Relaxed surfaces of Ce2O2Se (P-3m1)

Miller indices refer to the conventional cell with roughly a = 4.0 Å, c = 7.1 Å. A slab's termination, or an adsorbate's site, needn't be the most stable one. Unless it was free, the lattice is the bulk crystal's, which may come from another functional.

A (01-11) slab (16 Ce, 16 O and 8 Se atoms, net moment 4 μB), relaxed in r2SCAN:
40
Lattice="4.0266 0 0 0 15.8325 0 0 0 26.7954" pbc="T T F"
O 2.013 4.417 8.04
O 0 12.333 8.035
Se 0 0.004 8.522
Se 2.013 7.916 8.534
Ce 0 5.482 8.585
Ce 2.013 13.401 8.576
Ce 0 10.265 8.949
Ce 2.013 2.348 8.95
O 0 3.36 9.731
O 2.013 11.28 9.731
O 0 6.015 10.891
O 2.013 13.93 10.883
Ce 0 14.994 11.642
Ce 2.013 7.076 11.66
Se 2.013 1.513 11.84
Se 0 9.438 11.84
Ce 0 3.894 12.007
Ce 2.013 11.809 12.005
O 2.013 4.961 12.754
O 0 12.89 12.76
O 2.013 7.551 14.036
O 0 15.48 14.042
Ce 2.013 0.715 14.789
Ce 0 8.632 14.791
Se 0 3.095 14.955
Se 2.013 11.003 14.955
Ce 0 13.365 15.136
Ce 2.013 5.446 15.154
O 0 6.511 15.913
O 2.013 14.426 15.905
O 2.013 1.249 17.065
O 0 9.161 17.065
Ce 0 2.26 17.845
Ce 2.013 10.176 17.846
Ce 0 7.04 18.22
Ce 2.013 14.959 18.21
Se 2.013 4.604 18.273
Se 0 12.525 18.262
O 0 0.191 18.755
O 2.013 8.108 18.76
